Relaxed surfaces of NdGaSb2 (I-42d)

Miller indices refer to the conventional cell with roughly a = 4.3 Å, c = 45.4 Å. A slab's termination, or an adsorbate's site, needn't be the most stable one. Unless it was free, the lattice is the bulk crystal's, which may come from another functional.

A (116) slab (16 Ga, 16 Nd and 32 Sb atoms), relaxed in r2SCAN with the first 32 atoms held:
64
Lattice="6.1476 0 0 0 24.5211 0 0 0 25.5094" pbc="T T F"
Nd 1.537 1.804 10.608
Nd 0 14.064 10.608
Sb 4.611 2.817 11.019
Sb 3.074 15.077 11.019
Sb 3.074 7.132 11.112
Sb 1.537 11.105 11.066
Sb 4.611 11.105 11.066
Sb 4.611 19.392 11.112
Sb 0 23.365 11.066
Sb 3.074 23.365 11.066
Ga 0.297 4.797 11.502
Nd 0 8.145 11.523
Ga 1.24 17.058 11.502
Nd 1.537 20.405 11.523
Ga 2.777 4.574 12.053
Ga 4.908 16.834 12.053
Nd 4.611 0.648 13.456
Nd 3.074 12.909 13.456
Sb 1.537 1.661 13.867
Sb 1.537 9.949 13.914
Sb 4.611 9.949 13.914
Sb 0 13.922 13.867
Sb 0 22.209 13.914
Sb 3.074 22.209 13.914
Sb 0 5.976 13.96
Sb 1.537 18.236 13.96
Ga 3.371 3.641 14.35
Nd 3.074 6.989 14.371
Ga 4.313 15.902 14.35
Nd 4.611 19.249 14.371
Ga 5.85 3.418 14.901
Ga 1.834 15.678 14.901
Nd 4.687 2.726 7.917
Nd 2.997 14.987 7.917
Sb 1.593 3.896 8.048
Sb 6.092 16.156 8.048
Sb 1.462 12.199 8.17
Sb 4.644 12.21 8.226
Sb 0.075 24.46 8.17
Sb 3.04 24.47 8.226
Sb 6.112 8.341 8.253
Sb 1.572 20.601 8.253
Nd 3.044 9.34 8.754
Nd 4.64 21.6 8.754
Ga 0.073 5.867 9.087
Ga 1.464 18.127 9.087
Ga 3.687 5.253 9.279
Ga 3.998 17.513 9.279
Nd 0.031 11.595 16.279
Nd 1.506 23.855 16.279
Ga 1.498 2.397 16.841
Sb 4.522 8.744 16.793
Ga 0.039 14.658 16.841
Sb 3.163 21.004 16.793
Sb 4.562 0.146 16.902
Sb 1.622 8.721 16.867
Sb 3.122 12.406 16.902
Sb 6.062 20.981 16.867
Ga 4.69 2.688 16.978
Sb 3.012 4.813 16.954
Nd 6.11 5.955 16.977
Ga 2.995 14.949 16.978
Sb 4.673 17.074 16.954
Nd 1.575 18.216 16.977

A (116) slab (16 Ga, 16 Nd and 32 Sb atoms), relaxed in r2SCAN with the first 26 atoms held:
64
Lattice="6.1476 0 0 0 24.5211 0 0 0 26.3826" pbc="T T F"
Nd 4.611 0.648 12.011
Nd 3.074 12.909 12.011
Sb 1.537 1.661 12.423
Sb 0 13.922 12.423
Sb 0 5.976 12.515
Sb 1.537 9.949 12.469
Sb 4.611 9.949 12.469
Sb 1.537 18.236 12.515
Sb 0 22.209 12.469
Sb 3.074 22.209 12.469
Ga 3.371 3.641 12.905
Nd 3.074 6.989 12.926
Ga 4.313 15.902 12.905
Nd 4.611 19.249 12.926
Ga 5.85 3.418 13.456
Ga 1.834 15.678 13.456
Nd 0 11.753 14.86
Nd 1.537 24.013 14.86
Sb 4.611 0.505 15.271
Sb 1.537 8.793 15.317
Sb 4.611 8.793 15.317
Sb 3.074 12.766 15.271
Sb 0 21.053 15.317
Sb 3.074 21.053 15.317
Sb 3.074 4.82 15.363
Sb 4.611 17.08 15.363
Ga 4.926 5.529 8.784
Ga 2.758 17.789 8.784
Sb 4.568 2.8 9.233
Sb 3.117 15.061 9.233
Nd 1.523 1.664 9.356
Nd 0.014 13.925 9.356
Sb 3.031 7.186 9.556
Sb 1.589 11.1 9.572
Sb 4.559 11.116 9.567
Sb 4.654 19.447 9.556
Sb 3.125 23.376 9.567
Sb 6.096 23.36 9.572
Nd 6.115 8.238 10.144
Nd 1.57 20.498 10.144
Ga 0.616 4.675 10.242
Ga 0.921 16.935 10.242
Ga 3.062 4.624 10.623
Ga 4.622 16.885 10.623
Ga 0.622 2.567 15.632
Ga 0.915 14.827 15.632
Nd 6.14 5.881 15.768
Nd 1.544 18.142 15.768
Ga 3.92 2.528 16.781
Ga 3.765 14.788 16.781
Nd 3.055 10.572 17.628
Nd 4.63 22.832 17.628
Ga 1.719 1.663 17.744
Ga 5.966 13.923 17.744
Sb 6.073 3.702 18.25
Sb 1.42 7.708 18.2
Sb 4.66 7.679 18.184
Sb 6.117 11.422 18.237
Sb 1.611 15.963 18.25
Sb 3.024 19.939 18.184
Sb 0.117 19.969 18.2
Sb 1.567 23.682 18.237
Nd 2.974 4.914 18.406
Nd 4.711 17.175 18.406

A (114) slab (16 Ga, 16 Nd and 32 Sb atoms), relaxed in r2SCAN with the first 24 atoms held:
64
Lattice="6.1476 0 0 3.0738 23.5381 0 0 0 27.1487" pbc="T T F"
Ga 3.371 2.751 11.397
Sb 3.074 20.327 11.684
Sb 6.148 20.327 11.684
Ga 5.85 2.596 11.971
Sb 4.611 16.389 12.211
Nd 6.148 11.039 12.355
Nd 7.684 17.444 12.496
Sb 3.074 12.094 12.641
Ga 7.387 14.119 12.881
Sb 1.537 8.156 13.168
Sb 4.611 8.156 13.168
Ga 4.908 13.963 13.455
Sb 3.074 4.218 13.694
Nd 4.611 22.407 13.839
Nd 6.148 5.274 13.98
Sb 7.684 23.462 14.124
Ga 0.297 1.948 14.364
Sb 3.074 19.524 14.651
Sb 6.148 19.524 14.651
Ga 2.777 1.793 14.938
Sb 7.684 15.586 15.178
Nd 3.074 10.236 15.323
Nd 4.611 16.641 15.463
Sb 6.148 11.292 15.608
Sb 3.046 5.897 7.746
Nd 1.636 0.248 8.096
Sb 4.686 1.44 8.053
Nd 6.126 6.786 8.296
Sb 6.235 21.046 8.652
Sb 3.064 21.061 8.714
Ga 3.148 3.514 8.872
Ga 0.618 2.913 9.145
Sb 7.732 17.243 9.218
Nd 3.004 11.699 9.54
Sb 6.091 12.817 9.547
Nd 4.652 18.295 9.603
Sb 1.461 8.983 10.07
Sb 4.644 8.994 10.097
Ga 7.595 14.903 10.362
Ga 3.996 14.332 10.618
Sb 6.167 5.017 10.775
Nd 7.709 23.158 10.839
Nd 3.074 6.114 11.006
Sb 1.563 0.728 11.179
Ga 4.436 13.434 15.882
Ga 1.966 13.175 16.148
Sb 1.542 7.302 16.176
Sb 4.572 7.29 16.175
Sb 6.065 3.378 16.762
Nd 7.641 21.44 16.8
Nd 3.014 4.488 16.93
Ga 4.58 0.989 16.976
Ga 1.63 1.308 17.095
Sb 4.548 22.317 17.302
Sb 3.128 18.646 17.635
Sb 6.033 18.66 17.722
Nd 6.115 9.234 18.236
Nd 7.617 15.866 18.181
Sb 4.538 14.838 18.286
Ga 7.449 12.27 18.365
Ga 4.907 12.203 18.497
Sb 3.064 10.304 18.79
Sb 4.643 6.441 19.014
Sb 1.437 6.453 19.046

A (112) slab (16 Ga, 16 Nd and 32 Sb atoms), relaxed in r2SCAN with the first 22 atoms held:
64
Lattice="6.1476 0 0 0 22.9281 0 0 0 27.015" pbc="T T F"
Ga 2.777 5.383 11.518
Ga 1.834 16.847 11.518
Sb 1.537 11.052 11.984
Sb 4.611 11.052 11.984
Sb 0 22.516 11.984
Sb 3.074 22.516 11.984
Sb 0 7.215 13.016
Sb 4.611 18.679 13.016
Nd 3.074 8.299 13.163
Nd 1.537 19.763 13.163
Nd 4.611 1.929 13.852
Nd 0 13.393 13.852
Sb 1.537 3.013 13.999
Ga 3.371 5.051 13.974
Sb 3.074 14.477 13.999
Ga 1.24 16.515 13.974
Ga 5.85 4.971 14.564
Ga 4.908 16.435 14.564
Sb 1.537 10.64 15.031
Sb 4.611 10.64 15.031
Sb 0 22.104 15.031
Sb 3.074 22.104 15.031
Sb 1.606 3.515 7.692
Sb 3.004 14.979 7.692
Nd 4.658 2.493 7.898
Nd 6.101 13.957 7.898
Ga 4.55 5.471 8.757
Ga 0.061 16.935 8.757
Ga 1.153 5.74 8.921
Sb 1.574 11.324 8.891
Sb 4.559 11.303 8.877
Ga 3.458 17.204 8.921
Sb 0.052 22.767 8.877
Sb 3.037 22.788 8.891
Sb 3.089 7.557 9.838
Sb 1.522 19.021 9.838
Nd 0.007 8.72 10.158
Nd 4.604 20.184 10.158
Nd 1.53 2.244 10.74
Nd 3.08 13.708 10.74
Sb 4.568 3.362 10.904
Sb 0.043 14.827 10.904
Ga 0.237 5.271 11.275
Ga 4.373 16.735 11.275
Sb 3.076 6.849 15.982
Sb 1.535 18.313 15.982
Nd 0.012 7.911 16.189
Nd 4.598 19.375 16.189
Ga 2.483 4.289 16.672
Ga 2.128 15.753 16.672
Nd 1.473 1.407 16.871
Nd 3.138 12.871 16.871
Sb 4.556 2.577 17.119
Sb 0.054 14.041 17.119
Ga 6.135 4.746 17.197
Ga 4.623 16.21 17.197
Sb 1.512 10.262 18.073
Sb 4.719 10.265 18.101
Sb 3.098 21.726 18.073
Sb 6.039 21.729 18.101
Nd 3.109 7.583 18.944
Nd 1.501 19.047 18.944
Sb 0.043 6.522 19.129
Sb 4.568 17.986 19.129

A (110) slab (16 Ga, 16 Nd and 32 Sb atoms), relaxed in r2SCAN with the first 30 atoms held:
64
Lattice="6.1476 0 0 -3.0738 22.7211 0 0 0 26.8728" pbc="T T F"
Sb 0 0 11.131
Sb 3.074 0 11.131
Sb 3.074 7.697 11.131
Nd 0 8.79 11.131
Nd 3.074 13.931 11.131
Sb 0 15.024 11.131
Ga 1.834 17.041 11.428
Ga 0.297 5.68 12.371
Nd 1.537 2.571 12.668
Sb 4.611 3.664 12.668
Sb -1.537 11.361 12.668
Sb 1.537 11.361 12.668
Sb -1.537 19.057 12.668
Nd 1.537 20.151 12.668
Ga 2.777 5.68 12.965
Ga 1.24 17.041 13.908
Sb 0 0 14.205
Sb 3.074 0 14.205
Sb 0 7.697 14.205
Nd 3.074 8.79 14.205
Nd 0 13.931 14.205
Sb 3.074 15.024 14.205
Ga -1.24 17.041 14.502
Ga 3.371 5.68 15.444
Nd 4.611 2.571 15.742
Sb 1.537 3.664 15.742
Sb -1.537 11.361 15.742
Sb 1.537 11.361 15.742
Sb 1.537 19.057 15.742
Nd -1.537 20.151 15.742
Sb 2.998 14.733 7.889
Sb -0.034 7.781 8.032
Sb -0.039 22.629 8.147
Sb -2.98 22.666 8.14
Nd -0.055 13.814 8.216
Nd 3.045 8.796 8.297
Ga -0.02 16.855 8.71
Ga 3.385 17.115 8.78
Sb 1.584 3.601 9.493
Sb 1.535 11.344 9.475
Sb 4.561 11.339 9.488
Sb 1.512 19.018 9.488
Nd 4.663 2.42 9.6
Nd -1.543 20.196 9.641
Ga 0.008 5.765 9.726
Ga 3.645 5.243 10.155
Ga -1.787 16.971 11.141
Ga -0.25 5.611 15.732
Ga 2.108 16.604 16.718
Ga -1.529 17.126 17.147
Nd -0.006 8.836 17.232
Nd 3.127 13.781 17.273
Sb 3.049 7.658 17.385
Sb 0.047 14.961 17.38
Sb -0.002 22.704 17.398
Sb 3.024 22.7 17.385
Ga 4.922 5.755 18.093
Ga 1.517 5.494 18.163
Nd 1.508 20.157 18.575
Nd 1.482 2.454 18.656
Sb -1.443 11.306 18.733
Sb 1.498 11.269 18.726
Sb -1.571 19.142 18.841
Sb 4.534 3.372 18.984

A (118) slab (16 Ga, 16 Nd and 32 Sb atoms), relaxed in r2SCAN with the first 26 atoms held:
64
Lattice="6.1476 0 0 3.0738 25.8345 0 0 0 25.7658" pbc="T T F"
Sb 3.074 14.131 10.855
Sb 6.148 14.131 10.855
Nd 1.537 11.139 10.984
Ga 4.908 7.531 11.117
Sb 4.611 18.085 11.247
Sb 3.074 22.363 11.815
Ga 6.445 20 11.946
Nd 3.074 3.475 12.079
Sb 1.537 0.483 12.207
Sb 4.611 0.483 12.207
Nd 6.148 23.325 12.335
Ga 2.777 19.717 12.469
Sb 6.148 4.436 12.599
Sb 1.537 8.715 13.167
Ga 4.313 6.351 13.297
Nd 4.611 15.661 13.43
Sb 3.074 12.668 13.559
Sb 6.148 12.668 13.559
Nd 4.611 9.676 13.687
Ga 1.834 6.068 13.82
Sb 7.684 16.622 13.951
Sb 6.148 20.901 14.518
Ga 3.371 18.537 14.649
Nd 6.148 2.012 14.782
Sb 4.611 24.854 14.91
Sb 7.684 24.854 14.91
Sb 1.624 11.687 7.725
Sb 3.042 15.521 8.138
Sb 6.246 15.514 8.06
Nd 4.705 18.321 8.148
Ga 4.459 7.706 8.316
Nd 4.648 12.583 8.382
Sb 7.75 19.476 8.415
Ga 2.513 9.366 8.479
Sb 6.114 23.882 9.103
Sb 4.526 1.949 9.471
Sb 1.553 1.953 9.529
Nd 6.042 4.885 9.531
Ga 6.214 21.331 9.64
Nd 3.046 24.841 9.71
Sb 2.986 5.802 9.837
Ga 3.688 20.681 9.796
Ga 1.291 7.921 10.342
Sb 4.565 10.14 10.47
Nd 7.706 17.068 10.686
Ga 5.892 18.333 14.779
Nd 3.108 21.922 15.03
Sb 3.091 2.944 15.385
Ga 5.916 4.925 15.788
Sb 4.582 7.259 15.947
Nd 7.595 14.056 16.087
Nd 1.494 8.333 16.17
Ga 2.424 5.332 16.302
Sb 3.123 11.193 16.263
Sb 6.021 11.174 16.358
Sb 4.494 14.952 16.795
Ga 2.116 16.886 16.992
Ga 5.253 17.399 17.027
Sb 3.116 19.442 17.323
Nd 2.979 0.472 17.375
Nd 6.184 20.505 17.514
Sb 4.73 23.33 17.608
Sb 8.031 23.541 17.851
Sb 5.981 0.71 18.12
